Relaxed surfaces of TcTa7RhNb7O40 (Cm)

Miller indices refer to the conventional cell with roughly a = 14.2 Å, b = 11.4 Å, c = 12.2 Å, beta = 90.6°. A slab's termination, or an adsorbate's site, needn't be the most stable one. Unless it was free, the lattice is the bulk crystal's, which may come from another functional.

A (001) slab (7 Nb, 40 O, 1 Rh, 7 Ta and 1 Tc atoms), relaxed in r2SCAN with the first 24 atoms held:
56
Lattice="9.1364 0 0 2.0165 8.9111 0 0 0 28.4383" pbc="T T F"
Nb 8.1 2.802 11.848
Nb 4.521 7.282 11.848
O 3.744 2.992 12.132
O 9.339 7.462 12.136
O 8.254 4.689 12.586
O 6.395 7.016 12.586
O 2.655 0.213 12.695
O 0.794 2.542 12.695
Ta 8.075 6.452 13.042
Ta 2.488 1.988 13.136
O 7.295 2.218 13.519
O 3.773 6.625 13.519
O 2.797 2.235 14.898
O 8.283 6.618 14.871
Ta 7.025 1.944 15.364
Ta 3.446 6.423 15.364
O 7.148 0.169 15.785
O 5.392 2.551 15.805
O 3.678 4.696 15.805
O 1.742 6.934 15.785
O 8.279 2.899 16.353
O 4.654 7.435 16.353
Rh 3.607 2.882 16.547
Nb 9.003 7.193 16.619
O 9.915 4.241 7.602
O 6.324 8.735 7.602
Ta 4.707 0.138 9.245
Ta 1.174 4.56 9.245
O 4.64 2.017 9.572
O 2.991 4.081 9.572
O 10.189 6.443 9.582
O 8.533 8.516 9.582
O 9.121 3.575 10.354
O 5.499 8.107 10.354
Nb 4.562 3.645 10.594
Nb 10.131 8.094 10.555
O 8.226 1.05 11.084
O 6.419 3.337 11.091
O 4.672 5.524 11.091
O 2.839 7.792 11.084
O 3.61 1.033 17.268
O 1.804 3.293 17.268
O 9.13 5.471 17.478
O 7.351 7.697 17.478
Nb 9.269 3.556 17.783
Nb 5.514 8.256 17.783
O 10.1 8.07 18.055
O 4.489 3.586 18.228
O 7.254 3.989 18.78
O 5.492 6.195 18.78
O 9.157 2.033 18.964
O 4.004 8.483 18.964
Tc 5.641 4.507 19.138
Ta 0.14 0.112 19.18
O 5.339 4.266 20.765
O 10.843 8.664 20.801

A (010) slab (14 Nb, 80 O, 2 Rh, 14 Ta and 2 Tc atoms), relaxed in r2SCAN with the first 72 atoms held:
112
Lattice="12.2428 0 0 0.1518 14.2749 0 0 0 29.2797" pbc="T T F"
O 9.697 0.102 11.788
Nb 11.68 1.131 11.788
O 7.112 1.272 11.788
O 1.001 2.205 11.788
Rh 5.417 2.333 11.788
O 3.78 3.387 11.788
Ta 2.022 3.801 11.788
Ta 8.098 6.901 11.788
O 9.912 7.303 11.788
Nb 11.659 8.226 11.788
O 7.142 8.48 11.788
O 1.08 9.318 11.788
Nb 5.567 9.701 11.788
O 3.83 10.641 11.788
Ta 2.003 10.926 11.788
Tc 8.148 14.067 11.788
O 10.735 2.324 13.133
O 4.662 1.153 13.162
O 6.155 3.484 13.201
O 12.309 7.138 13.214
O 4.72 8.406 13.162
O 10.904 9.54 13.153
O 6.249 10.751 13.209
O 7.741 13.167 13.177
O 12.316 14.248 13.202
O 1.591 4.784 13.279
O 7.674 5.927 13.284
O 1.557 11.892 13.277
Nb 6.759 4.537 14.474
Ta 10.377 3.344 14.624
O 11.369 4.9 14.561
O 5.26 5.813 14.588
Nb 0.758 6.06 14.625
Ta 4.288 7.399 14.625
O 8.653 10.893 14.593
O 2.515 14.174 14.609
Ta 4.212 0.261 14.655
O 8.578 3.755 14.687
O 2.439 7.037 14.67
Ta 10.453 10.482 14.656
O 11.445 12.038 14.719
O 5.336 12.95 14.691
Nb 0.834 13.198 14.655
Nb 6.834 11.675 14.805
O 1.482 4.754 16.002
O 1.667 11.921 16.001
O 7.75 13.064 15.996
O 12.233 0 16.066
O 4.644 1.269 16.118
O 10.828 2.402 16.127
O 6.173 3.614 16.071
O 7.665 6.03 16.102
O 12.24 7.111 16.078
O 4.738 8.291 16.118
O 10.811 9.461 16.147
O 6.231 10.622 16.078
O 9.836 0.165 17.491
Nb 11.584 1.089 17.491
O 7.066 1.342 17.491
O 1.004 2.181 17.491
Nb 5.492 2.564 17.491
O 3.754 3.503 17.491
Ta 1.927 3.789 17.491
Tc 8.072 6.93 17.491
O 9.772 7.239 17.491
Nb 11.756 8.269 17.491
O 7.188 8.41 17.491
O 1.077 9.342 17.491
Rh 5.493 9.471 17.491
O 3.855 10.525 17.491
Ta 2.098 10.939 17.491
Ta 8.174 14.038 17.491
O 4.767 8.306 7.443
O 10.854 2.263 7.566
O 11.766 5.025 8.322
O 2.341 6.706 8.322
O 8.522 3.925 8.427
O 5.562 5.58 8.362
Ta 4.331 7.148 8.635
Ta 10.46 3.495 8.694
Nb 0.798 6.097 9.121
Nb 6.923 4.583 9.178
O 12.13 7.42 10.071
O 4.652 7.891 10.244
O 11.874 0.237 10.342
O 10.809 2.84 10.349
O 6.169 3.411 10.279
O 1.565 4.934 10.331
O 7.708 5.89 10.263
O 6.188 10.446 10.366
O 1.523 11.785 10.351
O 7.754 13.191 10.423
O 6.112 3.309 18.913
O 1.447 4.648 18.928
O 7.678 6.054 18.857
O 11.95 7.374 18.937
O 10.884 9.978 18.931
O 1.641 12.072 18.948
O 4.577 0.753 19.035
O 6.244 10.548 19
O 7.784 13.028 19.016
O 12.054 0.283 19.209
Nb 6.998 11.721 20.101
Nb 0.874 13.235 20.159
Ta 4.255 0.011 20.645
Ta 10.536 10.632 20.585
O 8.598 11.062 20.853
O 5.638 12.717 20.918
O 11.842 12.162 20.958
O 2.417 13.843 20.958
O 10.93 9.401 21.713
O 4.691 1.169 21.837

A (110) slab (14 Nb, 80 O, 2 Rh, 14 Ta and 2 Tc atoms), relaxed in r2SCAN with the first 66 atoms held:
112
Lattice="9.1364 0 0 -0.1017 12.2423 0 0 0 34.287" pbc="T T F"
Ta 2.135 7.964 11.729
Ta 6.664 10.281 11.733
O 4.773 1.479 11.886
O 0.129 4.57 11.862
O 1.025 12.166 12.694
O 5.702 6.051 12.757
O 1.966 7.539 13.505
O 6.528 10.638 13.536
Ta 0.007 4.136 13.634
Ta 4.607 1.908 13.664
O 0.277 2.29 13.896
O 4.915 3.669 13.922
O 2.912 1.464 14.215
O 7.51 4.573 14.244
Nb 1.082 0.615 14.469
O 1.26 5.119 14.595
Rh 5.725 5.313 14.58
O 5.862 0.898 14.66
O 8.395 12.083 14.949
O 3.938 6.036 14.965
O 1.94 11.234 15.144
O 6.54 7.015 15.242
Nb 2.315 6.626 15.302
Nb 6.612 11.583 15.33
O 0.126 7.514 15.643
O 4.849 10.624 15.636
O 2.778 8.449 15.957
O 7.433 9.607 15.973
Tc 7.689 7.909 16.166
Ta 3.124 10.251 16.164
O 1.236 1.34 16.361
O 5.796 4.559 16.389
O 2.045 6.038 17.126
O 6.63 12.068 17.157
O 7.528 7.5 17.813
O 2.918 10.701 17.926
Ta 1.057 1.784 18.127
Ta 5.564 4.106 18.113
O 5.891 2.261 18.303
O 1.265 3.613 18.305
O 3.861 4.525 18.627
O 8.514 1.325 18.687
Nb 6.639 0.585 18.948
Nb 1.984 5.356 18.891
O 2.321 0.871 19.131
O 6.773 5.089 19.131
O 0.272 6.023 19.346
O 4.821 12.121 19.378
O 2.926 6.939 19.654
O 7.418 11.204 19.722
Nb 3.086 11.458 19.812
Nb 7.685 6.595 20.016
O 5.849 7.495 20.08
O 1.214 10.687 20.059
O 8.414 8.42 20.339
O 3.822 9.716 20.389
Ta 4.151 7.905 20.639
Ta 8.681 10.221 20.644
O 6.79 1.42 20.797
O 2.146 4.511 20.773
O 3.042 12.107 21.605
O 7.718 5.992 21.668
O 3.982 7.48 22.416
O 8.544 10.579 22.447
Ta 2.023 4.077 22.545
Ta 6.623 1.849 22.574
O 8.42 1.532 7.314
O 3.748 4.506 7.389
O 9.009 6.141 8.236
Ta 8.075 1.741 8.982
Ta 3.527 4.184 9.069
O 6.269 1.052 9.312
O 3.869 2.281 9.414
O 8.268 3.544 9.405
O 1.775 4.531 9.534
Nb -0.038 5.364 9.75
O 0.252 0.659 9.94
Nb 4.591 0.728 10.145
O 4.703 5.296 10.076
O 2.778 12.055 10.212
O 7.331 6.13 10.435
O 1 6.929 10.771
O 5.368 11.281 10.878
Nb 1.041 11.553 10.944
Nb 5.685 6.614 11.079
O 8.349 10.723 11.085
O 3.847 7.638 11.181
O 1.703 9.776 11.3
O 6.351 8.527 11.364
O 6.867 3.638 22.863
O 2.408 2.306 22.966
O 0.349 4.454 23.139
O 4.938 1.421 23.186
Nb 3.092 0.472 23.332
Rh 7.722 5.268 23.442
O 7.842 0.89 23.61
O 3.204 5.117 23.598
O 5.901 6.012 23.926
O 1.34 12.129 23.851
Nb 4.269 6.698 24.099
O 8.646 6.912 24.168
O 3.942 11.398 24.371
Nb 8.572 11.545 24.399
O 6.874 10.518 24.639
O 0.481 9.489 24.787
O 2.243 7.249 24.9
O 4.684 8.307 25.016
Tc 0.61 7.818 25.163
Ta 5.143 10.195 25.257
O 8.816 11.955 26.037
O 0.203 7.564 26.762
O 5.092 10.54 26.942

A (101) slab (21 Nb, 120 O, 3 Rh, 21 Ta and 3 Tc atoms), relaxed in r2SCAN with the first 76 atoms held:
168
Lattice="11.4062 0 0 0 18.9049 0 0 0 30.0072" pbc="T T F"
Ta 5.703 6.712 11.651
Ta 0 6.783 11.714
O 0 4.908 11.99
O 5.703 4.892 12.008
O 2.804 16.486 12.072
O 8.602 16.486 12.072
O 0 13.673 12.513
O 1.413 2.516 12.638
O 9.993 2.516 12.638
O 5.703 13.65 12.594
O 4.278 2.581 12.672
O 7.128 2.581 12.672
O 2.8 10.425 12.84
O 8.606 10.425 12.84
O 5.703 7.694 13.217
O 0 7.623 13.313
O 2.93 0.276 13.43
O 8.476 0.276 13.43
Ta 2.867 17.355 13.7
Ta 8.539 17.355 13.7
Nb 2.867 2.221 13.901
Nb 8.54 2.221 13.901
Tc 5.703 13.112 14.232
Ta 0 13.108 14.27
O 2.821 4.061 14.53
O 8.585 4.061 14.53
O 4.314 12.166 14.514
O 7.092 12.166 14.514
O 1.495 12.094 14.588
O 9.911 12.094 14.588
O 4.359 16.819 14.64
O 7.047 16.819 14.64
O 1.365 16.94 14.658
O 10.041 16.94 14.658
Nb 2.686 10.445 14.808
Nb 8.72 10.445 14.808
O 1.413 9.254 15.043
O 9.993 9.254 15.043
O 4.282 9.363 14.971
O 7.124 9.363 14.971
Nb 5.703 8.124 15.145
Rh 0 7.901 15.241
O 1.489 1.71 15.304
O 9.917 1.71 15.304
O 5.703 14.461 15.312
O 4.213 1.804 15.367
O 7.194 1.804 15.367
O 1.373 6.515 15.444
O 10.033 6.515 15.444
O 4.33 6.59 15.355
O 7.076 6.59 15.355
O 0 14.6 15.376
Ta 2.867 5.546 15.689
Ta 8.54 5.546 15.689
Nb 0 16.443 16.09
Nb 5.703 16.538 16.135
Ta 0 1.273 16.273
Ta 5.703 1.344 16.336
O 0 18.358 16.63
O 5.703 18.374 16.612
O 2.899 11.047 16.694
O 8.508 11.047 16.694
O 5.703 8.234 17.135
O 0 8.211 17.216
O 1.425 16.047 17.294
O 4.29 15.982 17.26
O 7.116 15.982 17.26
O 9.981 16.047 17.294
O 2.903 4.986 17.463
O 8.503 4.986 17.463
O 0 2.255 17.839
O 5.703 2.184 17.935
O 2.773 13.742 18.052
O 8.633 13.742 18.052
Ta 2.836 11.916 18.322
Ta 8.57 11.916 18.322
O 2.841 2.939 7.525
O 8.565 2.939 7.525
O 2.893 8.176 7.741
O 8.513 8.176 7.741
O 5.703 0.189 7.926
O 0 0.312 8.152
O 2.672 5.651 8.844
O 8.734 5.651 8.844
Ta 2.803 3.757 9.045
Ta 8.603 3.757 9.045
Nb 2.834 7.505 9.305
Nb 8.572 7.505 9.305
Ta 5.703 18.417 9.495
O 4.125 17.267 9.595
O 7.282 17.267 9.595
Tc 0 18.463 9.632
O 1.413 17.453 9.766
O 9.993 17.453 9.766
O 1.314 3.152 10.033
O 10.093 3.152 10.033
O 4.362 3.337 10.031
O 7.044 3.337 10.031
O 1.396 14.74 10.049
O 10.01 14.74 10.049
O 2.86 9.491 10.061
O 8.546 9.491 10.061
Nb 2.969 15.918 10.286
Nb 8.438 15.918 10.286
O 4.223 14.662 10.424
O 7.184 14.662 10.424
O 4.334 7.194 10.538
O 7.072 7.194 10.538
O 1.325 12.085 10.578
O 10.082 12.085 10.578
Nb 0 13.528 10.634
O 5.703 0.934 10.745
O 1.374 7.338 10.658
O 10.032 7.338 10.658
Rh 5.703 13.321 10.673
O 4.327 11.946 10.77
O 7.079 11.946 10.77
O 0 0.733 10.885
Ta 2.812 10.988 11.048
Ta 8.595 10.988 11.048
Nb 5.703 2.865 11.327
Nb 0 3.059 11.453
Nb 2.833 15.733 18.646
Nb 8.573 15.733 18.646
Tc 0 7.682 18.859
Ta 5.703 7.692 18.959
O 1.427 6.755 19.196
O 9.979 6.755 19.196
O 1.367 11.409 19.176
O 10.039 11.409 19.176
O 2.893 17.566 19.221
O 8.513 17.566 19.221
Nb 2.933 5.05 19.325
Nb 8.474 5.05 19.325
O 4.214 6.688 19.355
O 7.192 6.688 19.355
O 4.324 11.353 19.404
O 7.083 11.353 19.404
Nb 0 2.603 19.692
O 4.235 3.918 19.692
O 7.171 3.918 19.692
Rh 5.703 2.529 19.806
O 0 9.041 19.848
O 1.404 4.112 19.862
O 10.003 4.112 19.862
O 4.225 15.046 19.922
O 7.181 15.046 19.922
O 4.321 1.225 20.009
O 7.085 1.225 20.009
O 1.53 15.287 19.966
O 9.876 15.287 19.966
O 1.336 1.424 20.205
O 10.07 1.424 20.205
O 5.703 9.064 20.276
Ta 2.87 0.185 20.395
Ta 8.536 0.185 20.395
Nb 5.703 11.028 20.51
Nb 0 11.112 20.961
Ta 5.703 14.581 20.96
Ta 0 14.835 20.999
O 0 12.996 21.413
O 5.703 12.57 21.507
O 1.406 10.413 21.775
O 10 10.413 21.775
O 2.954 18.592 22.04
O 8.452 18.592 22.04
O 5.703 15.566 22.365
O 0 15.782 22.442
